Relaxed surfaces of CdZn3Se4 (P-43m)

Miller indices refer to the conventional cell with roughly a = 5.8 Å. A slab's termination, or an adsorbate's site, needn't be the most stable one. Unless it was free, the lattice is the bulk crystal's, which may come from another functional.

A (100) slab (2 Cd, 8 Se and 6 Zn atoms), relaxed in r2SCAN:
16
Lattice="5.783 0 0 0 5.783 0 0 0 25.946" pbc="T T F"
Zn 2.891 0 8.404
Se 4.377 1.687 8.512
Se 1.406 4.096 8.512
Cd 0 0 10.028
Zn 2.891 2.891 10.104
Se 1.51 1.488 11.594
Se 4.273 4.295 11.594
Zn 2.891 0 12.993
Zn 0 2.891 12.953
Se 4.295 1.51 14.352
Se 1.488 4.273 14.352
Zn 2.891 2.891 15.842
Cd 0 0 15.918
Se 1.687 1.406 17.434
Se 4.096 4.377 17.434
Zn 0 2.891 17.542

A (100) slab with CO added as an adsorbate (1 C, 4 Cd, 1 O, 16 Se and 12 Zn atoms), relaxed in r2SCAN with the first 18 atoms held:
34
Lattice="5.783 5.783 0 -5.783 5.783 0 0 0 25.946" pbc="T T F"
Zn -2.891 5.783 7.154
Zn 2.891 5.783 7.154
Se -1.406 1.687 7.262
Se 1.406 4.096 7.262
Se -1.406 7.47 7.262
Se 1.406 9.879 7.262
Cd 0 0 8.778
Cd 0 5.783 8.778
Zn -2.891 2.891 8.854
Zn 2.891 2.891 8.854
Se -1.51 4.295 10.344
Se 4.273 4.295 10.344
Se -4.273 7.271 10.344
Se 1.51 7.271 10.344
Zn 0 2.891 11.703
Zn -2.891 5.783 11.743
Zn 2.891 5.783 11.743
Zn 0 8.674 11.703
Se -1.492 1.515 13.115
Se 1.495 4.266 13.095
Se -1.488 7.292 13.094
Se 1.489 10.058 13.086
Cd 0.03 5.798 14.649
Zn -2.879 8.68 14.584
Zn 2.853 8.682 14.59
Cd -0.015 11.516 14.664
Zn 0.014 2.899 16.249
Se -1.669 4.385 16.17
Se 4.082 4.382 16.174
Se -4.101 7.178 16.162
Se 1.67 7.223 16.18
Zn -0.233 8.446 16.517
C -1.301 7.233 18.118
O -1.628 6.907 19.144

A (100) slab (4 Cd, 16 Se and 12 Zn atoms), relaxed in r2SCAN with the first 18 atoms held:
32
Lattice="5.783 5.783 0 -5.783 5.783 0 0 0 25.946" pbc="T T F"
Zn -2.891 5.783 7.154
Zn 2.891 5.783 7.154
Se -1.406 1.687 7.262
Se 1.406 4.096 7.262
Se -1.406 7.47 7.262
Se 1.406 9.879 7.262
Cd 0 0 8.778
Cd 0 5.783 8.778
Zn -2.891 2.891 8.854
Zn 2.891 2.891 8.854
Se -1.51 4.295 10.344
Se 4.273 4.295 10.344
Se -4.273 7.271 10.344
Se 1.51 7.271 10.344
Zn 0 2.891 11.703
Zn -2.891 5.783 11.743
Zn 2.891 5.783 11.743
Zn 0 8.674 11.703
Se -1.489 1.513 13.098
Se 1.49 4.272 13.099
Se -1.49 7.295 13.098
Se 1.49 10.054 13.098
Zn -2.889 2.895 14.589
Zn 2.892 2.891 14.59
Cd 0 0.001 14.664
Cd -0.001 5.784 14.663
Se -1.686 4.377 16.183
Se 4.1 4.373 16.182
Se -4.1 7.192 16.183
Se 1.687 7.188 16.179
Zn -0.002 2.893 16.287
Zn 0.002 8.672 16.285
